Relaxed point defects in Rh3Pt21Y8 (Fm-3m)

Each is one defect in a periodic cell, named by the atoms that it adds and removes. Nearby atoms may have rearranged, and its site needn't be the most stable one. Unless it was free, the lattice is the bulk crystal's, which may come from another functional.

One interstitial B atom (BPt84Rh12Y32, net moment 2 μB), relaxed in r2SCAN with the lattice free:
129
Lattice="8.182 8.182 0 16.3641 0 0 16.3641 16.3641 -16.3651" pbc="T T T"
Rh 16.366 16.363 -14.267
Pt 20.447 16.363 -14.319
Pt 24.548 16.363 -14.319
Pt 28.649 16.363 -14.319
Y 18.401 18.399 -14.334
Y 22.502 18.409 -14.325
Y 26.593 18.409 -14.325
Y 30.694 18.399 -14.334
Pt 32.73 20.444 -14.319
Pt 20.457 20.454 -14.319
Pt 24.548 20.464 -14.319
Pt 28.639 20.454 -14.319
Y 22.512 22.509 -14.334
Y 26.584 22.509 -14.334
Y 30.684 22.5 -14.325
Y 34.775 22.5 -14.325
Pt 22.503 12.278 -12.27
Pt 26.592 12.278 -12.27
Pt 16.366 14.313 -12.287
Pt 20.463 14.319 -12.27
Pt 24.548 14.328 -12.262
Pt 28.633 14.319 -12.27
Pt 18.416 16.363 -12.287
Pt 22.513 16.363 -12.262
Pt 26.583 16.363 -12.262
Pt 30.679 16.363 -12.287
Pt 20.463 18.408 -12.27
Pt 24.548 18.398 -12.262
Pt 28.633 18.408 -12.27
Pt 32.73 18.414 -12.287
Pt 22.503 20.448 -12.27
Pt 26.592 20.448 -12.27
Pt 12.275 12.272 -10.227
Pt 16.366 12.254 -10.223
Pt 20.457 12.272 -10.227
Pt 24.548 12.291 -10.223
Y 14.32 14.318 -10.231
Y 18.411 14.318 -10.231
Y 22.526 14.342 -10.212
Y 26.569 14.342 -10.212
Pt 16.366 16.363 -10.242
Pt 20.475 16.363 -10.223
Rh 24.548 16.363 -10.194
Pt 28.62 16.363 -10.223
Y 18.411 18.408 -10.231
Y 22.526 18.385 -10.212
Y 26.569 18.385 -10.212
Y 30.685 18.408 -10.231
Pt 12.297 10.219 -8.189
Rh 16.366 10.179 -8.189
Pt 20.434 10.219 -8.189
Pt 24.548 10.236 -8.189
Pt 14.328 12.249 -8.189
Pt 18.403 12.249 -8.189
Pt 22.51 12.295 -8.189
Pt 26.585 12.295 -8.189
Pt 16.366 14.308 -8.189
Pt 20.479 14.326 -8.189
Pt 28.616 14.326 -8.189
Rh 24.548 14.365 -8.189
Pt 18.421 16.363 -8.189
Rh 22.549 16.363 -8.189
Rh 26.546 16.363 -8.189
Pt 30.675 16.363 -8.189
Pt 12.293 8.181 -6.156
Rh 16.366 8.181 -6.184
Pt 20.438 8.181 -6.156
Y 14.344 10.203 -6.166
Y 18.387 10.203 -6.166
Pt 12.275 12.272 -6.151
Pt 16.366 12.254 -6.156
Pt 20.457 12.272 -6.151
Pt 24.548 12.291 -6.156
Y 22.526 14.342 -6.166
Y 26.569 14.342 -6.166
Pt 8.184 8.181 -6.136
Y 10.229 10.226 -6.148
Y 22.502 10.226 -6.148
Y 14.32 14.318 -6.148
Y 18.411 14.318 -6.148
Pt 8.184 6.131 -4.091
Pt 12.281 6.137 -4.109
Pt 16.366 6.146 -4.116
Pt 20.451 6.137 -4.109
Pt 10.234 8.181 -4.091
Pt 14.331 8.181 -4.116
Pt 18.4 8.181 -4.116
Pt 22.497 8.181 -4.091
Pt 12.281 10.226 -4.109
Pt 16.366 10.216 -4.116
Pt 20.451 10.226 -4.109
Pt 24.548 10.232 -4.091
Pt 14.321 12.266 -4.109
Pt 18.41 12.266 -4.109
Pt 22.503 12.278 -4.109
Pt 26.592 12.278 -4.109
Pt 4.093 4.09 -2.059
Pt 8.184 4.1 -2.059
Pt 12.275 4.09 -2.059
Pt 16.366 4.08 -2.059
Y 14.32 6.136 -2.053
Y 18.411 6.136 -2.053
Rh 8.184 8.181 -2.112
Pt 12.265 8.181 -2.059
Pt 16.366 8.181 -2.06
Pt 20.466 8.181 -2.059
Y 14.32 10.227 -2.053
Y 18.411 10.227 -2.053
Y 6.148 6.145 -2.045
Y 10.219 6.145 -2.045
Y 10.219 10.217 -2.045
Y 22.512 10.217 -2.045
Pt 4.084 2.046 -0.007
Pt 12.284 2.046 -0.007
Pt 8.184 2.053 -0.007
Rh 16.366 2.103 -0.007
Pt 6.137 4.099 -0.007
Pt 10.23 4.099 -0.007
Pt 14.319 4.081 -0.007
Pt 18.413 4.081 -0.007
Rh 8.184 6.078 -0.007
Pt 12.266 6.134 -0.007
Pt 16.366 6.127 -0.007
Pt 20.466 6.134 -0.007
B 8.184 8.181 -0.007
Rh 10.287 8.181 -0.007
Pt 14.312 8.181 -0.007
Pt 18.42 8.181 -0.007
Rh 22.444 8.181 -0.007
